Relaxed structures: P2/c InNbO4(010) on F-43m BeS(110)

2 cells of InNbO4(010) on 3 of BeS(110), with [100] along [001]; the film is strained by +1.2% and −0.6% in the plane and −0.3% along its normal. The learned potential PET-MAD placed the film on the substrate, for up to three pairs of terminations. DFT then relaxed up to 6 Å on each side of the interface, with the rest of the substrate held and the rest of the film rigid, and the same atoms of each slab alone.

The interface (33 Be, 16 In, 16 Nb, 64 O and 33 S atoms), relaxed in r2SCAN+rVV10:
162
Lattice="0 4.8647 0 -10.3196 0 0 0 0 56" pbc="T T F"
S -8.602 3.59 7.502
S -5.162 3.59 7.502
S -1.722 3.59 7.502
Be -6.882 4.526 7.993
Be -3.442 4.526 7.993
Be -0.002 4.526 7.993
S -10.318 1.22 9.31
S -6.878 1.22 9.31
S -3.438 1.22 9.31
Be -8.598 2.434 9.252
Be -5.158 2.434 9.252
Be -1.718 2.434 9.252
S -8.599 3.641 11.008
S -5.159 3.641 11.008
S -1.72 3.641 11.008
Be -6.879 4.861 11.038
Be -3.439 4.861 11.038
Be 0.001 4.861 11.038
S -6.88 1.216 12.731
S -3.44 1.216 12.731
S 0 1.216 12.731
Be -8.6 2.432 12.731
Be -5.16 2.432 12.731
Be -1.72 2.432 12.731
Be -6.88 0 14.451
Be -3.44 0 14.451
Be 0 0 14.451
S -8.6 3.648 14.451
S -5.16 3.648 14.451
S -1.72 3.648 14.451
S -6.88 1.216 16.171
S -3.44 1.216 16.171
S 0 1.216 16.171
Be -8.6 2.432 16.171
Be -5.16 2.432 16.171
Be -1.72 2.432 16.171
Be -6.88 0 17.891
Be -3.44 0 17.891
Be 0 0 17.891
S -8.6 3.648 17.891
S -5.16 3.648 17.891
S -1.72 3.648 17.891
S -6.88 1.216 19.611
S -3.44 1.216 19.611
S 0 1.216 19.611
Be -8.6 2.432 19.611
Be -5.16 2.432 19.611
Be -1.72 2.432 19.611
Be -3.435 4.812 21.246
S -5.174 3.647 21.334
S -1.7 3.648 21.285
Be -10.302 0.017 21.37
Be -6.906 0.042 21.385
S -8.607 3.651 21.373
S -3.434 1.202 22.921
Be -5.214 2.27 22.923
Be -1.69 2.43 22.979
S -6.899 1.182 23.119
S 0 1.244 23.145
Be -8.56 2.392 23.084
Be -3.433 4.547 24.194
S -1.762 3.627 24.644
S -5.001 3.371 24.789
Be -0.183 0.043 24.928
S -8.63 3.801 24.863
Be -6.736 3.666 25.918
O -0.381 0.278 26.563
O -7.196 2.455 26.9
O -6.026 4.705 26.91
O -2.394 2.243 26.994
In -4.075 3.484 27.136
In -9.261 3.5 27.212
Nb -1.446 1.075 27.94
Nb -6.634 1.139 28.105
O -8.31 0.091 28.417
O -3.043 4.814 28.371
O -4.949 2.112 28.465
O -10.206 2.221 28.504
O -5.651 0.024 29.637
O -0.483 4.864 29.577
O -2.393 2.048 29.676
O -7.608 2.131 29.667
Nb -9.226 1.045 30.081
Nb -4 1.06 30.07
In -6.593 3.501 30.9
In -1.442 3.488 30.866
O -4.813 2.292 31.241
O -3.24 4.631 31.224
O -8.407 4.665 31.231
O -9.992 2.307 31.26
O -7.397 2.32 32.603
O -2.237 2.32 32.603
O -5.805 4.655 32.601
O -0.646 4.655 32.601
In -9.184 3.483 32.962
In -4.025 3.483 32.962
Nb -6.604 1.052 33.758
Nb -1.444 1.052 33.758
O -8.212 0.006 34.216
O -3.052 0.006 34.216
O -10.156 2.1 34.22
O -4.996 2.1 34.22
O -5.631 0.003 35.382
O -0.471 0.003 35.382
O -7.576 2.1 35.381
O -2.416 2.1 35.381
Nb -9.183 1.053 35.843
Nb -4.024 1.053 35.843
In -6.604 3.484 36.639
In -1.444 3.484 36.639
O -9.976 2.318 37.001
O -4.816 2.318 37.001
O -8.386 4.654 36.998
O -3.227 4.654 36.998
O -7.397 2.32 38.371
O -2.237 2.32 38.371
O -5.805 4.655 38.369
O -0.646 4.655 38.369
In -9.184 3.483 38.731
In -4.025 3.483 38.731
Nb -6.604 1.052 39.526
Nb -1.444 1.052 39.526
O -8.212 0.006 39.984
O -3.052 0.006 39.984
O -10.156 2.1 39.989
O -4.996 2.1 39.989
O -7.576 2.1 41.15
O -2.416 2.1 41.15
O -5.631 0.003 41.151
O -0.471 0.003 41.151
Nb -9.183 1.053 41.612
Nb -4.024 1.053 41.612
In -6.604 3.484 42.407
In -1.444 3.484 42.407
O -9.976 2.318 42.769
O -4.816 2.318 42.769
O -8.386 4.654 42.767
O -3.227 4.654 42.767
O -7.398 2.313 44.113
O -2.238 2.313 44.113
O -5.807 4.659 44.113
O -0.647 4.659 44.113
In -9.184 3.485 44.506
In -4.024 3.485 44.506
Nb -6.603 1.053 45.253
Nb -1.443 1.053 45.253
O -8.186 4.863 45.748
O -3.026 4.863 45.748
O -10.18 2.11 45.751
O -5.02 2.11 45.751
O -7.629 2.116 46.887
O -2.469 2.116 46.887
O -5.575 4.855 46.888
O -0.415 4.855 46.888
Nb -9.181 1.053 47.454
Nb -4.022 1.053 47.454
In -6.602 3.486 47.974
In -1.442 3.486 47.974
O -10.171 2.219 48.533
O -5.012 2.219 48.533
O -8.188 4.754 48.532
O -3.028 4.754 48.532

The strained slab of P2/c InNbO4(010) alone (16 In, 16 Nb and 64 O atoms), relaxed in r2SCAN+rVV10:
96
Lattice="0 4.8647 0 -10.3196 0 0 0 0 35.84" pbc="T T F"
O -7.586 2.212 7.071
O -2.426 2.213 7.071
O -5.617 4.75 7.071
O -0.457 4.75 7.071
In -9.182 3.481 7.618
In -4.022 3.481 7.618
Nb -6.602 1.048 8.152
Nb -1.442 1.049 8.152
O -10.21 2.119 8.724
O -5.05 2.119 8.724
O -8.154 4.843 8.724
O -2.994 4.843 8.724
O -7.599 2.105 9.849
O -2.44 2.105 9.849
O -5.606 4.856 9.849
O -0.446 4.856 9.849
Nb -9.182 1.048 10.343
Nb -4.022 1.048 10.343
In -6.602 3.481 11.098
In -1.443 3.481 11.098
O -9.978 2.304 11.49
O -4.818 2.304 11.49
O -8.386 4.657 11.49
O -3.226 4.657 11.49
O -7.396 2.315 12.838
O -2.237 2.315 12.838
O -5.805 4.65 12.836
O -0.645 4.65 12.836
In -9.184 3.478 13.198
In -4.024 3.478 13.198
Nb -6.603 1.047 13.993
Nb -1.443 1.047 13.993
O -8.211 0.001 14.451
O -3.051 0.001 14.451
O -10.155 2.095 14.456
O -4.995 2.095 14.456
O -7.575 2.094 15.616
O -2.415 2.094 15.616
O -5.63 4.863 15.617
O -0.47 4.863 15.617
Nb -9.182 1.047 16.078
Nb -4.023 1.047 16.078
In -6.603 3.479 16.874
In -1.443 3.479 16.874
O -9.975 2.313 17.235
O -4.815 2.313 17.235
O -8.386 4.649 17.233
O -3.226 4.649 17.233
O -7.396 2.315 18.606
O -2.237 2.315 18.606
O -5.805 4.65 18.604
O -0.645 4.65 18.604
In -9.184 3.478 18.966
In -4.024 3.478 18.966
Nb -6.603 1.047 19.761
Nb -1.443 1.047 19.761
O -8.211 0.001 20.219
O -3.051 0.001 20.219
O -10.155 2.095 20.224
O -4.995 2.095 20.224
O -7.575 2.094 21.385
O -2.415 2.094 21.385
O -5.63 4.863 21.386
O -0.47 4.863 21.386
Nb -9.182 1.047 21.847
Nb -4.023 1.047 21.847
In -6.603 3.479 22.642
In -1.443 3.479 22.642
O -9.975 2.313 23.004
O -4.815 2.313 23.004
O -8.386 4.649 23.002
O -3.226 4.649 23.002
O -7.397 2.308 24.348
O -2.237 2.308 24.348
O -5.806 4.654 24.348
O -0.646 4.654 24.348
In -9.183 3.479 24.741
In -4.023 3.479 24.741
Nb -6.602 1.048 25.488
Nb -1.442 1.048 25.488
O -10.179 2.104 25.986
O -5.019 2.104 25.986
O -8.185 4.858 25.983
O -3.026 4.858 25.983
O -7.628 2.111 27.122
O -2.468 2.111 27.122
O -5.574 4.85 27.123
O -0.414 4.85 27.123
Nb -9.181 1.048 27.69
Nb -4.021 1.048 27.69
In -6.601 3.48 28.209
In -1.441 3.48 28.209
O -10.171 2.213 28.768
O -5.011 2.213 28.768
O -8.187 4.749 28.767
O -3.027 4.749 28.767
